Relaxed surfaces of TiN4Ca2V (P4mm)

Miller indices refer to the conventional cell with roughly a = 3.7 Å, c = 7.5 Å. A slab's termination, or an adsorbate's site, needn't be the most stable one. Unless it was free, the lattice is the bulk crystal's, which may come from another functional.

A (001) slab (8 Ca, 16 N, 4 Ti and 4 V atoms), relaxed in r2SCAN with the first 10 atoms held:
32
Lattice="5.3215 0 0 0 5.3215 0 0 0 27.5053" pbc="T T F"
V 2.661 0 10.792
V 0 2.661 10.792
N 2.661 0 12.532
N 0 2.661 12.532
Ca 0 0 12.593
Ca 2.661 2.661 12.593
Ca 2.661 0 14.912
Ca 0 2.661 14.912
N 0 0 14.957
N 2.661 2.661 14.957
Ca 2.661 0 7.468
Ca 0 2.661 7.468
N 0 0 7.584
N 2.661 2.661 7.584
Ti 0 0 9.422
Ti 2.661 2.661 9.422
N 1.33 1.33 10.141
N 3.991 1.33 10.141
N 1.33 3.991 10.141
N 3.991 3.991 10.141
Ti 0 0 16.809
Ti 2.661 2.661 16.809
N 1.33 1.33 17.533
N 3.991 1.33 17.533
N 1.33 3.991 17.533
N 3.991 3.991 17.533
V 2.661 0 18.2
V 0 2.661 18.2
Ca 0 0 19.9
N 2.661 0 19.935
N 0 2.661 19.935
Ca 2.661 2.661 19.9

A (101) slab (16 Ca, 32 N, 8 Ti and 8 V atoms), relaxed in r2SCAN with the first 26 atoms held:
64
Lattice="7.5257 0 0 0 8.3036 0 0 0 27.8109" pbc="T T F"
N 0 7.367 11.418
N 3.763 7.367 11.418
V 1.881 7.97 11.725
V 5.644 7.97 11.725
N 0 4.232 11.935
N 3.763 4.232 11.935
N 1.881 1.218 12.514
N 5.644 1.218 12.514
Ti 0 5.889 12.778
Ti 3.763 5.889 12.778
N 1.881 6.514 13.096
N 5.644 6.514 13.096
Ca 1.881 3.339 13.592
Ca 5.644 3.339 13.592
Ca 0 0.42 14.219
Ca 3.763 0.42 14.219
N 0 5.662 14.773
N 3.763 5.662 14.773
V 1.881 6.265 15.08
V 5.644 6.265 15.08
N 0 2.527 15.29
N 3.763 2.527 15.29
N 1.881 7.816 15.868
N 5.644 7.816 15.868
Ti 0 4.183 16.132
Ti 3.763 4.183 16.132
Ca 0 3.698 7.879
Ca 3.763 3.698 7.879
N 0 1.035 8.062
N 3.763 1.035 8.062
V 1.881 1.283 8.452
V 5.644 1.283 8.452
N 0 5.806 8.884
N 3.763 5.806 8.884
N 1.881 2.91 9.169
N 5.644 2.91 9.17
Ti 0 7.537 9.366
Ti 3.763 7.537 9.366
N 1.881 8.245 9.77
N 5.644 8.245 9.77
Ca 1.881 5.066 10.279
Ca 5.644 5.066 10.279
Ca 0 2.094 10.875
Ca 3.763 2.094 10.875
N 1.881 4.783 16.493
N 5.644 4.783 16.493
Ca 1.881 1.698 16.896
Ca 5.644 1.698 16.896
Ca 0 6.989 17.547
Ca 3.763 6.989 17.547
N 0 3.952 18.15
N 3.763 3.952 18.15
V 1.881 4.607 18.537
V 5.644 4.607 18.537
N 0 0.872 18.654
N 3.763 0.872 18.654
N 1.881 6.238 19.009
N 5.644 6.239 19.009
Ti 0 2.626 19.471
Ti 3.763 2.626 19.471
Ca 1.881 0.179 19.873
Ca 5.644 0.179 19.873
N 1.881 2.84 19.968
N 5.644 2.84 19.968

A (201) slab (24 Ca, 48 N, 12 Ti and 12 V atoms, net moment 0.4 μB), relaxed in r2SCAN with the first 40 atoms held:
96
Lattice="7.5257 0 0 -3.7629 15.2748 0 0 0 26.5319" pbc="T T F"
N -1.881 11.742 11.142
N 1.881 11.742 11.142
Ca 0 4.164 11.157
Ca 3.763 4.164 11.157
N 0 6.455 11.739
N 3.763 6.455 11.739
Ca -1.881 14.049 11.728
Ca 1.881 14.049 11.728
Ti 0 8.256 12.197
Ti 3.763 8.256 12.197
N 0 1.299 12.37
N 3.763 1.299 12.37
N -1.881 8.936 12.37
N 1.881 8.936 12.37
V 1.881 1.955 12.537
V 5.644 1.955 12.537
N 1.881 3.641 12.965
N 5.644 3.641 12.965
Ca 0 11.338 12.98
Ca 3.763 11.338 12.98
Ca 1.881 5.948 13.552
Ca 5.644 5.948 13.552
N 0 13.629 13.563
N 3.763 13.629 13.563
Ti 0 0.155 14.02
Ti 3.763 0.155 14.02
N 1.881 0.836 14.193
N 5.644 0.836 14.193
N 0 8.473 14.193
N 3.763 8.473 14.193
V -1.881 9.129 14.36
V 1.881 9.129 14.36
Ca 0 3.237 14.804
Ca 3.763 3.237 14.804
N -1.881 10.815 14.789
N 1.881 10.815 14.789
N 0 5.528 15.386
N 3.763 5.528 15.386
Ca -1.881 13.122 15.375
Ca 1.881 13.122 15.375
Ca 0 5.052 7.915
Ca 3.763 5.052 7.915
N 0 7.317 8.482
N 3.763 7.317 8.482
Ti 0 9.115 8.607
Ti 3.763 9.115 8.607
N -1.881 9.955 8.624
N 1.881 9.955 8.624
N 0 2.48 8.672
N 3.763 2.48 8.672
V 1.881 2.805 8.993
V 5.644 2.805 8.993
N 1.881 4.551 9.342
N 5.644 4.551 9.342
Ca 0 12.268 9.554
Ca 3.763 12.268 9.554
Ca 1.881 6.888 9.96
Ca 5.644 6.888 9.96
N 0 14.478 10.207
N 3.763 14.478 10.207
Ti 0 1.01 10.33
Ti 3.763 1.01 10.33
N 0 9.423 10.537
N 3.763 9.423 10.537
N 1.881 1.77 10.564
N 5.644 1.769 10.564
V -1.881 10.062 10.638
V 1.881 10.062 10.638
Ti 0 7.348 15.911
Ti 3.763 7.348 15.911
N 0 0.379 16.027
N 3.763 0.379 16.027
N -1.881 8.018 16.011
N 1.881 8.017 16.011
V 1.881 1.087 16.253
V 5.644 1.087 16.253
N 1.881 2.791 16.385
N 5.644 2.791 16.386
Ca 0 10.429 16.588
Ca 3.763 10.429 16.588
Ca 1.881 5.057 16.928
Ca 5.644 5.056 16.928
N 0 12.763 17.221
N 3.763 12.763 17.221
Ti 0 14.658 17.615
Ti 3.763 14.658 17.615
N 0 7.509 17.94
N 3.763 7.509 17.94
V -1.881 8.273 17.91
V 1.881 8.273 17.911
N -1.881 15.002 18.016
N 1.881 15.005 18.015
N -1.881 9.96 18.086
N 1.881 9.96 18.086
Ca -1.881 12.338 18.601
Ca 1.881 12.338 18.602
